Relaxed surfaces of SrNiAl4 (Cmcm)

Miller indices refer to the conventional cell with roughly a = 4.2 Å, b = 16.6 Å, c = 6.7 Å. A slab's termination, or an adsorbate's site, needn't be the most stable one. Unless it was free, the lattice is the bulk crystal's, which may come from another functional.

A (010) slab (32 Al, 8 Ni and 8 Sr atoms), relaxed in r2SCAN:
48
Lattice="6.721 0 0 0 8.2706 0 0 0 31.4774" pbc="T T F"
Al 3.698 0 8.078
Al 6.383 0 8.078
Al 5.041 2.077 9.08
Al 5.041 6.193 9.08
Sr 1.68 2.117 9.381
Sr 1.68 6.153 9.381
Al 3.744 0 10.854
Al 6.338 0 10.854
Al 3.752 4.135 10.899
Al 6.329 4.135 10.899
Ni 5.041 2.091 11.401
Ni 5.041 6.18 11.401
Ni 1.68 0 12.105
Ni 1.68 4.135 12.084
Al 0.39 2.064 12.624
Al 2.971 2.064 12.624
Al 0.39 6.206 12.624
Al 2.971 6.206 12.624
Sr 5.041 0 13.854
Sr 5.041 4.135 13.888
Al 1.68 0 14.429
Al 1.68 4.135 14.414
Al 0 2.054 15.739
Al 3.36 2.054 15.739
Al 0 6.216 15.739
Al 3.36 6.216 15.739
Al 5.041 0 17.048
Al 5.041 4.135 17.064
Sr 1.68 0 17.623
Sr 1.68 4.135 17.589
Al 3.75 2.064 18.854
Al 6.331 2.064 18.854
Al 3.75 6.206 18.854
Al 6.331 6.206 18.854
Ni 5.041 0 19.373
Ni 5.041 4.135 19.393
Ni 1.68 2.091 20.076
Ni 1.68 6.18 20.076
Al 0.383 0 20.624
Al 2.977 0 20.624
Al 0.392 4.135 20.579
Al 2.969 4.135 20.579
Sr 5.041 2.117 22.096
Sr 5.041 6.153 22.096
Al 1.68 2.077 22.397
Al 1.68 6.193 22.397
Al 0.338 0 23.399
Al 3.023 0 23.399

A (010) slab (16 Al, 4 Ni and 4 Sr atoms), relaxed in r2SCAN with the first 9 atoms held:
24
Lattice="4.1353 0 0 0 6.721 0 0 0 30.1736" pbc="T T F"
Ni 0 1.68 12.123
Al 2.068 0.38 12.625
Al 2.068 2.98 12.625
Sr 0 5.041 13.847
Al 0 1.68 14.435
Al 2.068 0 15.739
Al 2.068 3.36 15.739
Al 0 5.041 17.043
Sr 0 1.68 17.631
Al 0 3.682 8.025
Al 0 6.4 8.025
Al 2.068 5.041 8.99
Sr 2.068 1.68 9.46
Al 0 3.735 10.861
Al 0 6.347 10.861
Ni 2.068 5.041 11.356
Al 2.068 3.753 18.873
Al 2.068 6.328 18.873
Ni 0 5.041 19.384
Ni 2.068 1.68 20.053
Al 0 0.373 20.634
Al 0 2.988 20.634
Sr 2.068 5.041 22.167
Al 2.068 1.68 22.35

A (041) slab (48 Al, 12 Ni and 12 Sr atoms), relaxed in r2SCAN with the first 26 atoms held:
72
Lattice="8.2706 0 0 -2.0677 15.6623 0 0 0 25.7487" pbc="T T F"
Al 0 9.894 11.15
Al 4.135 9.894 11.15
Al 2.068 7.783 11.406
Al 6.203 7.783 11.406
Al 2.068 1.925 12.122
Al 6.203 1.925 12.122
Sr 2.068 15.191 12.113
Sr 6.203 15.191 12.113
Al 0 5.738 12.293
Al 4.135 5.738 12.293
Ni 0 3.298 12.359
Ni 4.135 3.298 12.359
Al 0 12.778 12.874
Al 4.135 12.778 12.874
Ni 2.068 6.596 13.39
Ni 6.203 6.596 13.39
Al 2.068 4.156 13.456
Al 6.203 4.156 13.456
Al 0 7.969 13.627
Al 4.135 7.969 13.627
Sr 2.068 10.365 13.636
Sr 6.203 10.365 13.636
Al 0 2.111 14.343
Al 4.135 2.111 14.343
Al 2.068 0 14.599
Al 6.203 0 14.599
Al 0.694 2.337 7.697
Al 3.443 2.336 7.696
Al 6.202 1.957 7.936
Al 4.137 12.186 8.366
Sr 2.045 9.686 8.491
Sr 6.224 9.678 8.494
Al 4.373 0.005 8.695
Al 8.034 0.005 8.696
Al 0.001 14.565 8.777
Ni 2.043 13.281 9.013
Ni 6.229 13.281 9.013
Ni 2.069 1.202 9.499
Al 0.005 7.493 9.703
Al 4.131 7.462 9.736
Sr 6.206 4.783 9.814
Sr 2.066 4.728 9.87
Ni 6.204 0.836 10.041
Al 0 12.281 9.967
Al 4.136 14.138 9.978
Al -0.048 2.194 10.262
Al 4.185 2.195 10.26
Al 2.474 12.011 10.882
Al 5.797 12.01 10.882
Al -1.662 13.546 14.866
Al 1.661 13.546 14.866
Al 2.018 7.699 15.488
Al 6.251 7.7 15.487
Ni -0.001 9.058 15.708
Al -0.001 11.419 15.77
Al 4.135 13.276 15.782
Sr -0.003 5.111 15.935
Sr 4.137 5.166 15.879
Al 2.072 2.432 16.013
Al 6.198 2.401 16.046
Ni 4.134 8.692 16.249
Ni 2.092 12.275 16.735
Ni 6.177 12.276 16.735
Al 4.135 10.992 16.972
Al 1.83 9.889 17.054
Al 6.44 9.889 17.052
Sr -0.021 0.216 17.254
Sr 4.158 0.208 17.257
Al -0.002 13.37 17.382
Al 0.001 7.937 17.813
Al 2.76 7.558 18.052
Al 5.509 7.557 18.051

A (130) slab (32 Al, 8 Ni and 8 Sr atoms), relaxed in r2SCAN with the first 16 atoms held:
48
Lattice="6.721 0 0 0 10.1537 0 0 0 28.4958" pbc="T T F"
Al 0.38 6.425 12.345
Al 2.98 6.425 12.345
Al 3.741 3.729 12.876
Al 6.341 3.729 12.876
Al 5.041 1.032 13.407
Ni 1.68 4.765 13.676
Sr 1.68 1.498 13.767
Al 0 8.891 14.248
Al 3.36 8.891 14.248
Sr 5.041 6.129 14.729
Ni 5.041 2.862 14.82
Al 1.68 6.595 15.088
Al 0.38 3.899 15.619
Al 2.98 3.899 15.619
Al 3.741 1.202 16.15
Al 6.341 1.202 16.15
Al 5.041 4.974 7.872
Sr 5.039 0.97 8.079
Ni 5.041 7.379 8.147
Al 0.408 8.387 8.349
Al 2.952 8.387 8.349
Al 3.676 6.28 9.753
Al 6.405 6.281 9.753
Al 1.68 0.083 9.935
Sr 1.68 3.837 10.127
Al 5.04 3.621 10.161
Ni 1.68 7.465 10.37
Al 3.672 1.491 11.091
Al 6.409 1.491 11.09
Sr 5.041 8.744 11.255
Ni 5.041 5.453 11.61
Al 1.68 8.877 12.203
Al 5.041 8.904 16.293
Ni 1.68 2.174 16.885
Sr 1.68 9.037 17.241
Al 0.311 6.137 17.405
Al 3.049 6.137 17.405
Ni 5.041 0.162 18.126
Al 1.68 4.007 18.334
Sr 5.041 3.79 18.369
Al 5.041 7.544 18.561
Al 0.316 1.347 18.743
Al 3.045 1.347 18.743
Al 3.768 9.394 20.146
Al 6.313 9.395 20.146
Ni 1.68 0.248 20.349
Sr 1.679 6.658 20.416
Al 1.681 2.654 20.624

A (150) slab (40 Al, 10 Ni and 10 Sr atoms), relaxed in r2SCAN with the first 24 atoms held:
60
Lattice="6.721 0 0 0 13.0959 0 0 0 28.2521" pbc="T T F"
Ni 5.041 5.484 11.903
Al 5.041 0.8 12.617
Sr 5.041 8.67 12.632
Al 3.741 3.544 12.777
Al 6.341 3.544 12.777
Al 0.38 6.287 12.937
Al 2.98 6.287 12.937
Al 0 11.464 12.857
Al 3.36 11.464 12.857
Sr 1.68 1.161 13.081
Al 1.68 9.031 13.097
Ni 1.68 4.347 13.81
Ni 5.041 2.219 14.442
Sr 5.041 5.405 15.171
Al 5.041 10.632 15.155
Al 3.741 0.279 15.315
Al 6.341 0.279 15.315
Al 0 8.199 15.395
Al 3.36 8.199 15.395
Al 0.38 3.023 15.475
Al 2.98 3.023 15.475
Al 1.68 5.766 15.635
Sr 1.68 10.993 15.62
Ni 1.68 1.083 16.349
Sr 1.68 7.54 7.843
Al 3.715 10.159 7.809
Al 6.366 10.159 7.809
Al 5.041 6.227 8.199
Ni 1.68 10.899 8.743
Al 1.68 0.594 9.121
Ni 5.041 8.551 9.144
Sr 5.041 12.098 9.9
Al 5.04 4.138 10.003
Sr 1.68 4.312 10.249
Al 0.356 9.473 10.302
Al 3.004 9.473 10.302
Al 3.677 1.829 10.421
Al 6.404 1.83 10.421
Al 3.702 6.827 10.374
Al 6.38 6.827 10.374
Al 1.68 11.835 10.87
Ni 1.68 7.611 11.271
Ni 5.041 12.052 16.982
Al 5.041 7.828 17.382
Al 0.317 4.737 17.831
Al 3.043 4.737 17.831
Al 3.717 10.189 17.95
Al 6.365 10.189 17.95
Al 0.341 12.836 17.878
Al 3.019 12.836 17.878
Sr 5.041 2.254 18.003
Al 1.68 2.429 18.249
Sr 1.68 7.565 18.352
Al 5.04 5.973 19.132
Ni 1.68 11.111 19.108
Ni 5.041 8.764 19.509
Al 1.68 0.339 20.053
Al 0.355 9.503 20.443
Al 3.006 9.503 20.443
Sr 5.041 12.123 20.41
